Relaxed crystal structures

K2Pt2Ge (Immm), relaxed in r2SCAN:
{"group": "Immm", "cell": {"a": 3.963, "b": 5.563, "c": 11.014}, "sites": [["K", "4j", 0.5, 0, 0.2906], ["Pt", "4h", 0, 0.2384, 0.5], ["Ge", "2a", 0, 0, 0]]}

Rb2Pt2Ge (Immm), relaxed in r2SCAN:
{"group": "Immm", "cell": {"a": 4.014, "b": 5.564, "c": 11.737}, "sites": [["Rb", "4j", 0.5, 0, 0.2944], ["Pt", "4h", 0, 0.2395, 0.5], ["Ge", "2a", 0, 0, 0]]}

K2Pd2Ge (Immm), relaxed in r2SCAN:
{"group": "Immm", "cell": {"a": 4.015, "b": 5.654, "c": 11.011}, "sites": [["K", "4j", 0.5, 0, 0.2943], ["Pd", "4h", 0, 0.2505, 0.5], ["Ge", "2a", 0, 0, 0]]}

K2Pd2Ge (R-3m), relaxed in r2SCAN:
{"group": "R-3m", "cell": {"a": 4.353, "c": 30.846}, "sites": [["K", "6c", 0, 0, 0.4234], ["Pd", "6c", 0, 0, 0.318], ["Ge", "3a", 0, 0, 0]]}

Ba2Ir2Ge (Immm), relaxed in r2SCAN:
{"group": "Immm", "cell": {"a": 4.094, "b": 5.759, "c": 10.56}, "sites": [["Ba", "4j", 0.5, 0, 0.3086], ["Ir", "4h", 0, 0.2415, 0.5], ["Ge", "2a", 0, 0, 0]]}

Ca2Ir2Ge (Immm), relaxed in r2SCAN:
{"group": "Immm", "cell": {"a": 3.956, "b": 5.654, "c": 9.119}, "sites": [["Ca", "4j", 0.5, 0, 0.2955], ["Ir", "4h", 0, 0.2296, 0.5], ["Ge", "2a", 0, 0, 0]]}

Na2Pt2Ge (Immm), relaxed in r2SCAN:
{"group": "Immm", "cell": {"a": 3.86, "b": 5.52, "c": 9.482}, "sites": [["Na", "4j", 0.5, 0, 0.2919], ["Pt", "4h", 0, 0.2355, 0.5], ["Ge", "2a", 0, 0, 0]]}

K2Pt2Ge (C2/c), relaxed in r2SCAN:
{"group": "C2/c", "cell": {"a": 9.455, "b": 6.926, "c": 7.501, "beta": 97.23}, "sites": [["K", "8f", 0.14, 0.1219, 0.1177], ["Pt", "8f", 0.1352, 0.3568, 0.5083], ["Ge", "4e", 0, 0.5355, 0.25]]}

K2Pt2Ge (P-3m1), relaxed in r2SCAN:
{"group": "P-3m1", "cell": {"a": 4.37, "c": 10.283}, "sites": [["K", "2d", "1/3", "2/3", 0.2682], ["Pt", "2d", "1/3", "2/3", 0.9545], ["Ge", "1a", 0, 0, 0]]}

K2Pt2Ge (C2221), relaxed in r2SCAN:
{"group": "C222_1", "cell": {"a": 4.971, "b": 11.833, "c": 8.39}, "sites": [["K", "8c", 0.2128, 0.1679, 0.0944], ["Pt", "4a", 0.6968, 0, 0], ["Pt", "4b", 0, 0.9221, 0.25], ["Ge", "4b", 0, 0.4354, 0.25]]}
